Relaxed structures from a DFT study of an adlayer of MeCp on Ir(111)

They can include metastable forms and reference structures, such as a clean host or a free molecule. Learned potentials proposed many of the starting structures, and made any amorphous part.

A slab (C24H28Ir150), relaxed in rev-vdW-DF2 with the first 100 atoms held:
202
Lattice="13.643 0 0 -6.8215 11.8152 0 0 0 30" pbc="T T F"
Ir 1.364 0.788 6
Ir 4.093 0.788 6
Ir 6.821 0.788 6
Ir 9.55 0.788 6
Ir 12.279 0.788 6
Ir 0 3.151 6
Ir 2.729 3.151 6
Ir 5.457 3.151 6
Ir 8.186 3.151 6
Ir 10.914 3.151 6
Ir -1.364 5.514 6
Ir 1.364 5.514 6
Ir 4.093 5.514 6
Ir 6.822 5.514 6
Ir 9.55 5.514 6
Ir -2.729 7.877 6
Ir 0 7.877 6
Ir 2.729 7.877 6
Ir 5.457 7.877 6
Ir 8.186 7.877 6
Ir -4.093 10.24 6
Ir -1.364 10.24 6
Ir 1.364 10.24 6
Ir 4.093 10.24 6
Ir 6.822 10.24 6
Ir 0 0 8.228
Ir 2.729 0 8.228
Ir 5.457 0 8.228
Ir 8.186 0 8.228
Ir 10.914 0 8.228
Ir -1.364 2.363 8.228
Ir 1.364 2.363 8.228
Ir 4.093 2.363 8.228
Ir 6.822 2.363 8.228
Ir 9.55 2.363 8.228
Ir -2.729 4.726 8.228
Ir 0 4.726 8.228
Ir 2.729 4.726 8.228
Ir 5.457 4.726 8.228
Ir 8.186 4.726 8.228
Ir -4.093 7.089 8.228
Ir -1.364 7.089 8.228
Ir 1.364 7.089 8.228
Ir 4.093 7.089 8.228
Ir 6.821 7.089 8.228
Ir -5.457 9.452 8.228
Ir -2.729 9.452 8.228
Ir 0 9.452 8.228
Ir 2.729 9.452 8.228
Ir 5.457 9.452 8.228
Ir 0 1.575 10.456
Ir 2.729 1.575 10.456
Ir 5.457 1.575 10.456
Ir 8.186 1.575 10.456
Ir 10.914 1.575 10.456
Ir -1.364 3.938 10.456
Ir 1.364 3.938 10.456
Ir 4.093 3.938 10.456
Ir 6.822 3.938 10.456
Ir 9.55 3.938 10.456
Ir -2.729 6.301 10.456
Ir 0 6.301 10.456
Ir 2.729 6.301 10.456
Ir 5.457 6.301 10.456
Ir 8.186 6.301 10.456
Ir -4.093 8.665 10.456
Ir -1.364 8.665 10.456
Ir 1.364 8.665 10.456
Ir 4.093 8.665 10.456
Ir 6.821 8.665 10.456
Ir -5.457 11.027 10.456
Ir -2.729 11.027 10.456
Ir 0 11.027 10.456
Ir 2.729 11.027 10.456
Ir 5.457 11.027 10.456
Ir 1.364 0.788 12.684
Ir 4.093 0.788 12.684
Ir 6.821 0.788 12.684
Ir 9.55 0.788 12.684
Ir 12.279 0.788 12.684
Ir 0 3.151 12.684
Ir 2.729 3.151 12.684
Ir 5.457 3.151 12.684
Ir 8.186 3.151 12.684
Ir 10.914 3.151 12.684
Ir -1.364 5.514 12.684
Ir 1.364 5.514 12.684
Ir 4.093 5.514 12.684
Ir 6.822 5.514 12.684
Ir 9.55 5.514 12.684
Ir -2.729 7.877 12.684
Ir 0 7.877 12.684
Ir 2.729 7.877 12.684
Ir 5.457 7.877 12.684
Ir 8.186 7.877 12.684
Ir -4.093 10.24 12.684
Ir -1.364 10.24 12.684
Ir 1.364 10.24 12.684
Ir 4.093 10.24 12.684
Ir 6.822 10.24 12.684
Ir 5.458 0 14.909
Ir -1.361 2.361 14.873
Ir 1.375 2.382 14.908
Ir 4.1 2.38 14.924
Ir 6.812 2.368 14.914
Ir 9.545 2.379 14.908
Ir 0.014 4.714 14.902
Ir 2.732 4.721 14.909
Ir 5.45 4.711 14.929
Ir 8.181 4.727 14.91
Ir 10.889 4.716 14.901
Ir -1.368 7.091 14.896
Ir 1.378 7.084 14.89
Ir 4.092 7.093 14.922
Ir 6.827 7.091 14.927
Ir 9.526 7.077 14.901
Ir 2.751 9.438 14.902
Ir 8.18 9.444 14.891
Ir -2.731 9.475 14.904
Ir 0.004 9.472 14.896
Ir 5.454 9.451 14.906
Ir -4.081 11.808 14.92
Ir 1.354 11.806 14.913
Ir 4.111 11.802 14.905
Ir 6.811 11.809 14.908
Ir 2.705 1.558 17.037
Ir 8.226 1.553 17.034
Ir -2.704 6.321 17.038
Ir -0.036 6.319 17.042
Ir 5.455 6.299 17.026
Ir -1.36 8.626 17.04
Ir 1.358 8.652 17.049
Ir 2.721 11.031 17.037
Ir -0.022 1.589 17.061
Ir 5.472 1.568 17.129
Ir 10.934 1.592 17.056
Ir -1.369 3.921 17.053
Ir 6.824 3.93 17.126
Ir 2.704 6.322 17.12
Ir -4.103 8.67 17.057
Ir 6.841 8.682 17.131
Ir -5.443 11.037 17.053
Ir 1.307 3.93 17.293
Ir 4.08 3.929 17.304
Ir 9.587 3.913 17.313
Ir 8.199 6.319 17.281
Ir 4.076 8.674 17.287
Ir -2.76 11.011 17.306
Ir 0.029 11.002 17.27
Ir 5.462 11.079 17.309
C 5.541 0.989 19.18
C 7.299 4.205 19.18
C 2.674 5.806 19.174
C 6.357 8.957 19.182
C 6.698 0.043 19.259
C 4.33 0.114 19.283
C 3.359 3.518 19.331
C 8.674 3.628 19.283
C 1.473 4.925 19.26
C 3.84 4.872 19.272
C 7.506 5.686 19.26
C 8.914 5.975 19.319
C 4.969 8.398 19.263
C 4.017 9.477 19.32
C 6.172 10.436 19.28
C -0.612 10.506 19.302
C 1.864 3.541 19.366
C 9.66 4.677 19.368
C -2.109 10.541 19.356
C 4.773 10.771 19.368
H 0.522 5.301 19.644
H 7.658 0.352 19.677
H 3.394 0.479 19.712
H 8.843 2.632 19.701
H 4.788 5.183 19.71
H 6.747 6.344 19.681
H 4.775 7.415 19.692
H -0.061 9.667 19.733
H 6.958 11.078 19.688
H 10.052 0.395 19.849
H 1.302 1.5 19.84
H 5.599 1.863 19.841
H 3.898 2.713 19.827
H 6.53 3.769 19.831
H 2.674 6.703 19.807
H 9.333 6.873 19.776
H 7.126 8.513 19.83
H 3.028 9.395 19.778
H -1.98 5.329 19.866
H -2.577 8.493 19.867
H -3.942 9.629 20.045
H 11.713 0.993 20.071
H 0.022 2.701 20.108
H 11.385 3.579 20.062
C 11.065 0.11 20.174
C 1.105 2.529 20.181
C 10.925 4.572 20.176
C -2.854 9.516 20.168
H 1.403 2.609 21.243
H 10.691 4.731 21.246
H -2.605 9.642 21.238
H 4.201 11.641 21.242

A slab (C24H28Ir150), relaxed in rev-vdW-DF2 with the first 100 atoms held:
202
Lattice="13.643 0 0 -6.8215 11.8152 0 0 0 30" pbc="T T F"
Ir 1.364 0.788 6
Ir 4.093 0.788 6
Ir 6.821 0.788 6
Ir 9.55 0.788 6
Ir 12.279 0.788 6
Ir 0 3.151 6
Ir 2.729 3.151 6
Ir 5.457 3.151 6
Ir 8.186 3.151 6
Ir 10.914 3.151 6
Ir -1.364 5.514 6
Ir 1.364 5.514 6
Ir 4.093 5.514 6
Ir 6.822 5.514 6
Ir 9.55 5.514 6
Ir -2.729 7.877 6
Ir 0 7.877 6
Ir 2.729 7.877 6
Ir 5.457 7.877 6
Ir 8.186 7.877 6
Ir -4.093 10.24 6
Ir -1.364 10.24 6
Ir 1.364 10.24 6
Ir 4.093 10.24 6
Ir 6.822 10.24 6
Ir 0 0 8.228
Ir 2.729 0 8.228
Ir 5.457 0 8.228
Ir 8.186 0 8.228
Ir 10.914 0 8.228
Ir -1.364 2.363 8.228
Ir 1.364 2.363 8.228
Ir 4.093 2.363 8.228
Ir 6.822 2.363 8.228
Ir 9.55 2.363 8.228
Ir -2.729 4.726 8.228
Ir 0 4.726 8.228
Ir 2.729 4.726 8.228
Ir 5.457 4.726 8.228
Ir 8.186 4.726 8.228
Ir -4.093 7.089 8.228
Ir -1.364 7.089 8.228
Ir 1.364 7.089 8.228
Ir 4.093 7.089 8.228
Ir 6.821 7.089 8.228
Ir -5.457 9.452 8.228
Ir -2.729 9.452 8.228
Ir 0 9.452 8.228
Ir 2.729 9.452 8.228
Ir 5.457 9.452 8.228
Ir 0 1.575 10.456
Ir 2.729 1.575 10.456
Ir 5.457 1.575 10.456
Ir 8.186 1.575 10.456
Ir 10.914 1.575 10.456
Ir -1.364 3.938 10.456
Ir 1.364 3.938 10.456
Ir 4.093 3.938 10.456
Ir 6.822 3.938 10.456
Ir 9.55 3.938 10.456
Ir -2.729 6.301 10.456
Ir 0 6.301 10.456
Ir 2.729 6.301 10.456
Ir 5.457 6.301 10.456
Ir 8.186 6.301 10.456
Ir -4.093 8.665 10.456
Ir -1.364 8.665 10.456
Ir 1.364 8.665 10.456
Ir 4.093 8.665 10.456
Ir 6.821 8.665 10.456
Ir -5.457 11.027 10.456
Ir -2.729 11.027 10.456
Ir 0 11.027 10.456
Ir 2.729 11.027 10.456
Ir 5.457 11.027 10.456
Ir 1.364 0.788 12.684
Ir 4.093 0.788 12.684
Ir 6.821 0.788 12.684
Ir 9.55 0.788 12.684
Ir 12.279 0.788 12.684
Ir 0 3.151 12.684
Ir 2.729 3.151 12.684
Ir 5.457 3.151 12.684
Ir 8.186 3.151 12.684
Ir 10.914 3.151 12.684
Ir -1.364 5.514 12.684
Ir 1.364 5.514 12.684
Ir 4.093 5.514 12.684
Ir 6.822 5.514 12.684
Ir 9.55 5.514 12.684
Ir -2.729 7.877 12.684
Ir 0 7.877 12.684
Ir 2.729 7.877 12.684
Ir 5.457 7.877 12.684
Ir 8.186 7.877 12.684
Ir -4.093 10.24 12.684
Ir -1.364 10.24 12.684
Ir 1.364 10.24 12.684
Ir 4.093 10.24 12.684
Ir 6.822 10.24 12.684
Ir 2.724 -0.001 14.907
Ir 8.197 0.003 14.905
Ir 10.903 0.006 14.914
Ir 1.379 2.35 14.901
Ir 4.079 2.355 14.906
Ir 6.816 2.366 14.893
Ir 9.551 2.351 14.903
Ir 12.26 2.356 14.923
Ir -2.725 4.733 14.889
Ir 0.002 4.741 14.905
Ir 2.731 4.725 14.874
Ir 5.461 4.743 14.899
Ir 8.191 4.748 14.902
Ir -1.361 7.093 14.909
Ir 1.347 7.085 14.907
Ir 4.106 7.08 14.908
Ir 6.824 7.086 14.907
Ir 9.549 7.082 14.923
Ir -0.014 9.439 14.902
Ir 5.467 9.448 14.893
Ir -2.719 9.453 14.928
Ir 2.725 9.476 14.928
Ir 8.181 9.456 14.925
Ir -6.801 11.802 14.904
Ir -1.37 11.804 14.894
Ir -0.008 1.589 17.034
Ir 5.481 1.593 17.042
Ir -1.345 3.917 17.05
Ir 6.822 3.91 17.032
Ir 9.558 3.955 17.047
Ir -4.09 8.662 17.026
Ir 1.385 8.672 17.048
Ir 4.072 8.66 17.042
Ir 5.472 11.008 17.045
Ir 8.156 1.592 17.114
Ir 1.385 3.95 17.055
Ir 4.075 3.946 17.062
Ir -2.726 6.28 17.127
Ir 2.734 6.276 17.056
Ir 6.8 8.668 17.141
Ir -2.703 11.043 17.131
Ir -0.017 11.029 17.054
Ir 2.732 1.623 17.309
Ir 10.944 1.601 17.282
Ir 0.042 6.27 17.307
Ir 5.413 6.279 17.309
Ir 8.194 6.278 17.273
Ir -1.349 8.673 17.289
Ir -5.471 11.032 17.285
Ir 2.734 10.993 17.319
C 8.636 1.353 19.166
C -2.25 6.553 19.179
C 6.817 8.082 19.186
C -3.187 11.323 19.181
C 1.29 0.006 19.319
C 10.977 0.864 19.321
C 3.436 0.986 19.281
C 10.013 1.929 19.251
C 7.554 5.801 19.307
C -0.882 5.964 19.277
C 5.635 7.172 19.289
C 8.001 7.168 19.255
C -2.03 8.034 19.264
C -0.617 8.306 19.322
C -4.57 10.752 19.259
C 2.012 11.693 19.275
C 2.032 1.307 19.368
C 6.058 5.796 19.362
C 0.116 7 19.368
C 3.414 11.378 19.374
H 10.193 2.934 19.64
H 4.215 1.633 19.691
H -0.725 4.959 19.679
H 4.689 7.512 19.713
H 8.95 7.498 19.678
H -2.778 8.698 19.698
H -4.756 9.764 19.683
H 1.235 11.051 19.697
H 11.953 0.967 19.8
H 7.854 1.808 19.788
H 5.621 3.731 19.841
H 8.127 4.986 19.757
H -3.021 6.113 19.827
H 2.159 7.552 19.817
H -0.192 9.197 19.791
H -2.415 10.886 19.828
H -6.513 11.724 19.789
H 0.469 2.727 19.852
H 6.828 8.958 19.851
H 4.963 9.97 19.899
H 4.247 4.843 20.048
H 2.123 3.347 20.066
H 1.779 5.839 20.099
C 1.488 2.456 20.173
C 5.336 4.745 20.161
C 1.38 6.861 20.172
H 3.305 9.374 20.157
C 3.952 10.258 20.218
H 1.454 2.173 21.242
H 5.591 4.859 21.231
H 1.17 7.084 21.235
H 4.002 10.584 21.274

A slab (C24H28Ir150), relaxed in rev-vdW-DF2 with the first 100 atoms held:
202
Lattice="13.643 0 0 -6.8215 11.8152 0 0 0 30" pbc="T T F"
Ir 1.364 0.788 6
Ir 4.093 0.788 6
Ir 6.821 0.788 6
Ir 9.55 0.788 6
Ir 12.279 0.788 6
Ir 0 3.151 6
Ir 2.729 3.151 6
Ir 5.457 3.151 6
Ir 8.186 3.151 6
Ir 10.914 3.151 6
Ir -1.364 5.514 6
Ir 1.364 5.514 6
Ir 4.093 5.514 6
Ir 6.822 5.514 6
Ir 9.55 5.514 6
Ir -2.729 7.877 6
Ir 0 7.877 6
Ir 2.729 7.877 6
Ir 5.457 7.877 6
Ir 8.186 7.877 6
Ir -4.093 10.24 6
Ir -1.364 10.24 6
Ir 1.364 10.24 6
Ir 4.093 10.24 6
Ir 6.822 10.24 6
Ir 0 0 8.228
Ir 2.729 0 8.228
Ir 5.457 0 8.228
Ir 8.186 0 8.228
Ir 10.914 0 8.228
Ir -1.364 2.363 8.228
Ir 1.364 2.363 8.228
Ir 4.093 2.363 8.228
Ir 6.822 2.363 8.228
Ir 9.55 2.363 8.228
Ir -2.729 4.726 8.228
Ir 0 4.726 8.228
Ir 2.729 4.726 8.228
Ir 5.457 4.726 8.228
Ir 8.186 4.726 8.228
Ir -4.093 7.089 8.228
Ir -1.364 7.089 8.228
Ir 1.364 7.089 8.228
Ir 4.093 7.089 8.228
Ir 6.821 7.089 8.228
Ir -5.457 9.452 8.228
Ir -2.729 9.452 8.228
Ir 0 9.452 8.228
Ir 2.729 9.452 8.228
Ir 5.457 9.452 8.228
Ir 0 1.575 10.456
Ir 2.729 1.575 10.456
Ir 5.457 1.575 10.456
Ir 8.186 1.575 10.456
Ir 10.914 1.575 10.456
Ir -1.364 3.938 10.456
Ir 1.364 3.938 10.456
Ir 4.093 3.938 10.456
Ir 6.822 3.938 10.456
Ir 9.55 3.938 10.456
Ir -2.729 6.301 10.456
Ir 0 6.301 10.456
Ir 2.729 6.301 10.456
Ir 5.457 6.301 10.456
Ir 8.186 6.301 10.456
Ir -4.093 8.665 10.456
Ir -1.364 8.665 10.456
Ir 1.364 8.665 10.456
Ir 4.093 8.665 10.456
Ir 6.821 8.665 10.456
Ir -5.457 11.027 10.456
Ir -2.729 11.027 10.456
Ir 0 11.027 10.456
Ir 2.729 11.027 10.456
Ir 5.457 11.027 10.456
Ir 1.364 0.788 12.684
Ir 4.093 0.788 12.684
Ir 6.821 0.788 12.684
Ir 9.55 0.788 12.684
Ir 12.279 0.788 12.684
Ir 0 3.151 12.684
Ir 2.729 3.151 12.684
Ir 5.457 3.151 12.684
Ir 8.186 3.151 12.684
Ir 10.914 3.151 12.684
Ir -1.364 5.514 12.684
Ir 1.364 5.514 12.684
Ir 4.093 5.514 12.684
Ir 6.822 5.514 12.684
Ir 9.55 5.514 12.684
Ir -2.729 7.877 12.684
Ir 0 7.877 12.684
Ir 2.729 7.877 12.684
Ir 5.457 7.877 12.684
Ir 8.186 7.877 12.684
Ir -4.093 10.24 12.684
Ir -1.364 10.24 12.684
Ir 1.364 10.24 12.684
Ir 4.093 10.24 12.684
Ir 6.822 10.24 12.684
Ir 0.001 0.003 14.906
Ir 1.346 2.347 14.911
Ir -1.357 2.365 14.925
Ir 4.089 2.388 14.93
Ir 6.829 2.359 14.892
Ir 9.546 2.366 14.923
Ir -0.005 4.715 14.896
Ir 2.743 4.725 14.917
Ir 5.448 4.735 14.908
Ir 8.205 4.71 14.907
Ir 10.911 4.725 14.907
Ir -4.074 7.076 14.898
Ir -1.375 7.08 14.909
Ir 1.363 7.089 14.899
Ir 4.091 7.075 14.903
Ir 6.81 7.086 14.913
Ir -5.454 9.467 14.898
Ir -2.724 9.452 14.874
Ir 0.004 9.469 14.902
Ir 2.731 9.476 14.903
Ir 5.458 9.458 14.887
Ir -4.113 11.811 14.912
Ir -1.355 11.807 14.909
Ir 1.364 11.813 14.905
Ir 4.087 11.809 14.92
Ir 5.432 1.577 17.047
Ir 10.914 1.572 17.024
Ir 6.833 3.914 17.045
Ir 0.03 6.318 17.046
Ir 8.189 6.319 17.027
Ir 1.367 8.635 17.037
Ir 6.85 8.645 17.041
Ir 4.091 8.68 17.044
Ir 2.749 1.586 17.055
Ir 8.163 1.58 17.132
Ir -1.338 3.949 17.13
Ir 1.348 3.938 17.062
Ir 2.706 6.31 17.145
Ir -4.07 8.675 17.053
Ir -1.382 8.672 17.063
Ir -2.728 11.002 17.059
Ir 5.451 10.996 17.106
Ir 5.501 6.343 17.24
Ir 0.01 1.573 17.291
Ir 4.096 3.912 17.348
Ir 9.535 3.944 17.284
Ir -2.716 6.346 17.311
Ir -5.419 10.997 17.304
Ir -0.05 11.008 17.305
Ir 2.727 11.005 17.285
C 8.157 1.02 19.183
C -1.822 4.22 19.181
C 3.293 6.092 19.184
C 4.657 6.697 19.228
C 5.89 11.203 19.165
C 6.97 0.118 19.281
C 9.337 0.099 19.264
C 12.905 0.866 19.258
C 0.664 1.16 19.333
C 10.435 3.656 19.257
C 4.936 4.351 19.326
C 9.479 4.73 19.317
C -2.013 5.699 19.282
C 5.65 5.656 19.281
C 2.06 10.55 19.318
C 7.266 10.633 19.264
C 3.519 4.616 19.352
C -3.415 6.027 19.37
C 0.563 10.554 19.366
C -5.397 11.685 19.373
H 4.826 7.71 19.602
H 10.284 0.423 19.695
H 6.02 0.472 19.689
H 12.144 1.523 19.678
H 10.243 2.671 19.682
H 6.638 5.786 19.723
H -1.231 6.342 19.693
H 7.438 9.627 19.655
H 8.157 1.906 19.833
H 1.051 2.043 19.828
H 5.379 3.479 19.812
H -1.056 3.775 19.831
H 8.498 4.633 19.79
H 2.525 6.542 19.83
H 2.624 9.735 19.777
H 5.115 10.742 19.791
H 3.451 0.469 19.855
H 1.535 3.96 19.866
H 8.677 7.462 19.854
H 0.112 8.493 19.851
H -3.307 8.062 20.08
H -1.256 9.616 20.053
H -3.71 10.556 20.102
H 2.838 2.778 20.239
C 2.575 3.843 20.218
C -3.953 7.177 20.179
C -0.168 9.511 20.167
C -4.137 11.566 20.188
H 2.629 4.239 21.249
H 9.648 6.889 21.246
H 0.087 9.625 21.238
H -4.363 11.763 21.253

A slab (C30H35Ir150), relaxed in rev-vdW-DF2 with the first 100 atoms held:
215
Lattice="13.643 0 0 -6.8215 11.8152 0 0 0 30" pbc="T T F"
Ir 1.364 0.788 6
Ir 4.093 0.788 6
Ir 6.821 0.788 6
Ir 9.55 0.788 6
Ir 12.279 0.788 6
Ir 0 3.151 6
Ir 2.729 3.151 6
Ir 5.457 3.151 6
Ir 8.186 3.151 6
Ir 10.914 3.151 6
Ir -1.364 5.514 6
Ir 1.364 5.514 6
Ir 4.093 5.514 6
Ir 6.822 5.514 6
Ir 9.55 5.514 6
Ir -2.729 7.877 6
Ir 0 7.877 6
Ir 2.729 7.877 6
Ir 5.457 7.877 6
Ir 8.186 7.877 6
Ir -4.093 10.24 6
Ir -1.364 10.24 6
Ir 1.364 10.24 6
Ir 4.093 10.24 6
Ir 6.822 10.24 6
Ir 0 0 8.228
Ir 2.729 0 8.228
Ir 5.457 0 8.228
Ir 8.186 0 8.228
Ir 10.914 0 8.228
Ir -1.364 2.363 8.228
Ir 1.364 2.363 8.228
Ir 4.093 2.363 8.228
Ir 6.822 2.363 8.228
Ir 9.55 2.363 8.228
Ir -2.729 4.726 8.228
Ir 0 4.726 8.228
Ir 2.729 4.726 8.228
Ir 5.457 4.726 8.228
Ir 8.186 4.726 8.228
Ir -4.093 7.089 8.228
Ir -1.364 7.089 8.228
Ir 1.364 7.089 8.228
Ir 4.093 7.089 8.228
Ir 6.821 7.089 8.228
Ir -5.457 9.452 8.228
Ir -2.729 9.452 8.228
Ir 0 9.452 8.228
Ir 2.729 9.452 8.228
Ir 5.457 9.452 8.228
Ir 0 1.575 10.456
Ir 2.729 1.575 10.456
Ir 5.457 1.575 10.456
Ir 8.186 1.575 10.456
Ir 10.914 1.575 10.456
Ir -1.364 3.938 10.456
Ir 1.364 3.938 10.456
Ir 4.093 3.938 10.456
Ir 6.822 3.938 10.456
Ir 9.55 3.938 10.456
Ir -2.729 6.301 10.456
Ir 0 6.301 10.456
Ir 2.729 6.301 10.456
Ir 5.457 6.301 10.456
Ir 8.186 6.301 10.456
Ir -4.093 8.665 10.456
Ir -1.364 8.665 10.456
Ir 1.364 8.665 10.456
Ir 4.093 8.665 10.456
Ir 6.821 8.665 10.456
Ir -5.457 11.027 10.456
Ir -2.729 11.027 10.456
Ir 0 11.027 10.456
Ir 2.729 11.027 10.456
Ir 5.457 11.027 10.456
Ir 1.364 0.788 12.684
Ir 4.093 0.788 12.684
Ir 6.821 0.788 12.684
Ir 9.55 0.788 12.684
Ir 12.279 0.788 12.684
Ir 0 3.151 12.684
Ir 2.729 3.151 12.684
Ir 5.457 3.151 12.684
Ir 8.186 3.151 12.684
Ir 10.914 3.151 12.684
Ir -1.364 5.514 12.684
Ir 1.364 5.514 12.684
Ir 4.093 5.514 12.684
Ir 6.822 5.514 12.684
Ir 9.55 5.514 12.684
Ir -2.729 7.877 12.684
Ir 0 7.877 12.684
Ir 2.729 7.877 12.684
Ir 5.457 7.877 12.684
Ir 8.186 7.877 12.684
Ir -4.093 10.24 12.684
Ir -1.364 10.24 12.684
Ir 1.364 10.24 12.684
Ir 4.093 10.24 12.684
Ir 6.822 10.24 12.684
Ir 0.002 0.002 14.903
Ir 5.467 0.001 14.909
Ir 8.185 0.004 14.907
Ir -1.349 2.358 14.923
Ir 1.352 2.357 14.903
Ir 4.094 2.382 14.91
Ir 6.831 2.386 14.924
Ir 9.544 2.366 14.92
Ir 0.001 4.715 14.887
Ir 2.748 4.732 14.948
Ir 5.456 4.725 14.909
Ir 8.207 4.701 14.934
Ir 10.914 4.721 14.908
Ir -4.079 7.066 14.91
Ir -1.385 7.085 14.897
Ir 1.367 7.086 14.899
Ir 4.08 7.077 14.917
Ir 6.819 7.085 14.895
Ir -5.457 9.46 14.899
Ir -2.732 9.452 14.868
Ir -0.001 9.48 14.902
Ir 2.727 9.473 14.888
Ir 5.455 9.46 14.883
Ir -4.115 11.81 14.911
Ir 4.087 11.81 14.921
Ir 2.737 1.588 17.046
Ir 5.416 1.565 17.032
Ir 10.922 1.567 17.021
Ir -0.019 6.315 17.011
Ir 8.195 6.335 17.03
Ir 6.819 8.636 17.04
Ir 1.332 8.676 17.017
Ir 4.107 8.68 17.043
Ir 8.198 1.575 17.112
Ir 1.365 3.943 17.07
Ir -1.31 3.955 17.104
Ir 5.425 6.344 17.101
Ir -4.074 8.667 17.058
Ir -1.393 8.681 17.063
Ir -2.732 11.007 17.055
Ir 5.444 11.014 17.111
Ir 6.82 3.942 17.223
Ir 2.655 6.359 17.22
Ir 0.029 1.573 17.307
Ir 4.066 3.929 17.32
Ir 9.566 3.938 17.281
Ir -2.731 6.343 17.336
Ir -5.426 10.976 17.273
Ir -0.061 11.031 17.319
Ir 2.723 10.997 17.284
H 1.393 7.793 18.993
C 5.361 5.867 19.147
C 8.265 1.047 19.165
C 10.67 3.578 19.241
C -1.651 4.241 19.165
C 6.603 5.091 19.191
C 7.208 10.603 19.238
C 5.888 11.272 19.167
C 9.382 0.063 19.256
C 7.026 0.223 19.27
C 13.021 0.921 19.278
C 0.807 1.098 19.335
C 6.315 3.685 19.298
C 9.635 4.56 19.346
C 4.276 4.857 19.283
C -1.949 5.703 19.285
C 2.128 6.975 19.268
C 2.021 10.55 19.324
C 4.834 3.546 19.393
C -3.368 5.918 19.401
C 0.527 10.638 19.381
C -5.366 11.56 19.357
H 7.515 5.578 19.511
H 10.546 2.56 19.608
H 7.306 9.574 19.595
H 10.341 0.34 19.694
H 6.104 0.636 19.68
H 3.321 5.072 19.747
H -1.227 6.402 19.711
H -3.213 11.586 19.68
H 12.33 1.613 19.759
H 8.357 1.921 19.82
H 1.281 1.963 19.8
H 6.959 2.981 19.82
H -0.834 3.831 19.773
H 0.598 5.37 19.782
H 5.319 6.773 19.755
H 2.534 9.713 19.792
H 5.097 10.856 19.804
H 4.38 1.492 19.927
H 8.731 4.34 19.911
H 8.698 7.343 19.892
H 3.869 8.306 19.875
H -0.179 8.646 19.925
C 1.396 6.013 20.136
C -3.947 7.029 20.237
C 3.132 7.561 20.184
H -3.293 7.912 20.198
C -0.279 9.696 20.236
H -1.346 9.958 20.195
C -4.137 11.237 20.165
C 4.206 2.514 20.277
H 3.121 2.671 20.338
H -4.049 10.147 20.279
H -4.204 11.692 21.17
H 4.623 2.607 21.299
H 9.615 6.698 21.289
H 0.063 9.768 21.286
C 1.915 6.059 21.398
C 3.006 7.027 21.435
H 1.586 5.462 22.251
H 4.579 8.117 22.42
C 3.844 7.329 22.635
H 4.396 6.434 22.971
H 3.229 7.659 23.488
